Relaxed crystal structures

NaLiCO3 (P-6), relaxed in r2SCAN:
{"group": "P-6", "cell": {"a": 8.269, "c": 3.262}, "sites": [["Na", "3j", 0.0121, 0.3835, 0], ["Li", "3k", 0.2941, 0.2853, 0.5], ["C", "1a", 0, 0, 0], ["C", "1d", "1/3", "2/3", 0.5], ["C", "1f", "2/3", "1/3", 0.5], ["O", "3j", 0.1751, 0.1249, 0], ["O", "3k", 0.2407, 0.7537, 0.5], ["O", "3k", 0.5597, 0.4048, 0.5]]}

LiCuRu2O6 (Immm), relaxed in r2SCAN:
{"group": "Immm", "cell": {"a": 7.317, "b": 7.37, "c": 7.4}, "sites": [["Li", "2a", 0, 0, 0], ["Li", "2c", 0.5, 0.5, 0], ["Cu", "2b", 0, 0.5, 0.5], ["Cu", "2d", 0.5, 0, 0.5], ["Ru", "8k", 0.25, 0.25, 0.25], ["O", "8l", 0, 0.179, 0.2981], ["O", "8m", 0.3094, 0, 0.1732], ["O", "8n", 0.1813, 0.3159, 0]]}

Li7In3O8 (P-3m1), relaxed in r2SCAN:
{"group": "P-3m1", "cell": {"a": 6.347, "c": 5.174}, "sites": [["Li", "1a", 0, 0, 0], ["Li", "6i", 0.1723, 0.8277, 0.607], ["In", "3e", 0.5, 0, 0], ["O", "6i", 0.1644, 0.8356, 0.2371], ["O", "2d", "1/3", "2/3", 0.7679]]}

Li3Rh3O8 (R-3m), relaxed in r2SCAN:
{"group": "R-3m", "cell": {"a": 6.012, "c": 14.264}, "sites": [["Li", "3b", 0, 0, 0.5], ["Li", "6c", 0, 0, 0.1186], ["Rh", "9e", 0.5, 0, 0], ["O", "6c", 0, 0, 0.2614], ["O", "18h", 0.1808, 0.8192, 0.0729]]}

Li2CrO4 (Cmcm), relaxed in r2SCAN:
{"group": "Cmcm", "cell": {"a": 5.678, "b": 8.431, "c": 6.233}, "sites": [["Li", "4a", 0, 0, 0], ["Li", "4c", 0, 0.6659, 0.25], ["Cr", "4c", 0, 0.3568, 0.25], ["O", "8f", 0, 0.2455, 0.0362], ["O", "8g", 0.2316, 0.4754, 0.25]]}

NaLiV2O6 (C2), no spin, relaxed in r2SCAN:
{"group": "C2", "cell": {"a": 10.194, "b": 9.358, "c": 5.782, "beta": 110.56}, "sites": [["Li", "2a", 0, 0.92, 0], ["Li", "2a", 0, 0.2455, 0], ["Na", "2b", 0, 0.1054, 0.5], ["Na", "2b", 0, 0.7429, 0.5], ["V", "4c", 0.2958, 0.1167, 0.0126], ["V", "4c", 0.6971, 0.9358, 0.4863], ["O", "4c", 0.1228, 0.1136, 0.9232], ["O", "4c", 0.3561, 0.2795, 0.0823], ["O", "4c", 0.3496, 1.0569, 0.7679], ["O", "4c", 0.8692, 0.9197, 0.609], ["O", "4c", 0.6245, 0.7817, 0.3783], ["O", "4c", 0.6328, 0.0111, 0.7128]]}

NaLiV2O6 (C2), no spin, relaxed in r2SCAN:
{"group": "C2", "cell": {"a": 10.361, "b": 9.485, "c": 5.729, "beta": 110.97}, "sites": [["Na", "2a", 0, 0.912, 0], ["Li", "2a", 0, 0.2266, 0], ["Li", "2b", 0, 0.1332, 0.5], ["Na", "2b", 0, 0.7264, 0.5], ["V", "4c", 0.2891, 0.0999, 0.0025], ["V", "4c", 0.694, 0.9181, 0.478], ["O", "4c", 0.1171, 0.1013, 0.8858], ["O", "4c", 0.3465, 0.2594, 0.0825], ["O", "4c", 0.3572, 1.04, 0.7758], ["O", "4c", 0.8622, 0.9001, 0.5797], ["O", "4c", 0.6163, 0.7653, 0.3784], ["O", "4c", 0.6442, -0.0042, 0.7187]]}

NaLiV2O6 (C2), relaxed in r2SCAN:
{"group": "C2", "cell": {"a": 10.198, "b": 9.357, "c": 5.783, "beta": 110.56}, "sites": [["Li", "2a", 0, 0.92, 0], ["Li", "2a", 0, 0.2458, 0], ["Na", "2b", 0, 0.1057, 0.5], ["Na", "2b", 0, 0.7432, 0.5], ["V", "4c", 0.2957, 0.1171, 0.0127], ["V", "4c", 0.6972, 0.9362, 0.4863], ["O", "4c", 0.1228, 0.114, 0.9233], ["O", "4c", 0.3561, 0.2799, 0.0823], ["O", "4c", 0.3496, 0.0571, 0.768], ["O", "4c", 0.8692, 0.9199, 0.609], ["O", "4c", 0.6246, 0.7821, 0.3785], ["O", "4c", 0.6329, 0.0116, 0.7127]]}

LiAgV2O6 (C2), no spin, relaxed in r2SCAN:
{"group": "C2", "cell": {"a": 10.291, "b": 9.759, "c": 5.777, "beta": 113.18}, "sites": [["Li", "2a", 0, 0.92, 0], ["Li", "2a", 0, 0.2464, 0], ["Ag", "2b", 0, 0.1287, 0.5], ["Ag", "2b", 0, 0.8004, 0.5], ["V", "4c", 0.3077, 0.1279, 0.0182], ["V", "4c", 0.6846, 0.9551, 0.4851], ["O", "4c", 0.1325, 0.1272, 0.922], ["O", "4c", 0.37, 0.2861, 0.0942], ["O", "4c", 0.3534, 0.0748, 0.7667], ["O", "4c", 0.8595, 0.9479, 0.6293], ["O", "4c", 0.6202, 0.8046, 0.3638], ["O", "4c", 0.6237, 0.0124, 0.7209]]}

LiAgPbO3 (C2/m), relaxed in r2SCAN:
{"group": "C2/m", "cell": {"a": 5.782, "b": 9.734, "c": 6.459, "beta": 107.16}, "sites": [["Li", "2a", 0, 0, 0], ["Li", "2d", 0, 0.5, 0.5], ["Ag", "4h", 0, 0.1651, 0.5], ["Pb", "4g", 0, 0.3361, 0], ["O", "4i", 0.4287, 0, 0.2009], ["O", "8j", 0.8917, 0.1647, 0.1694]]}
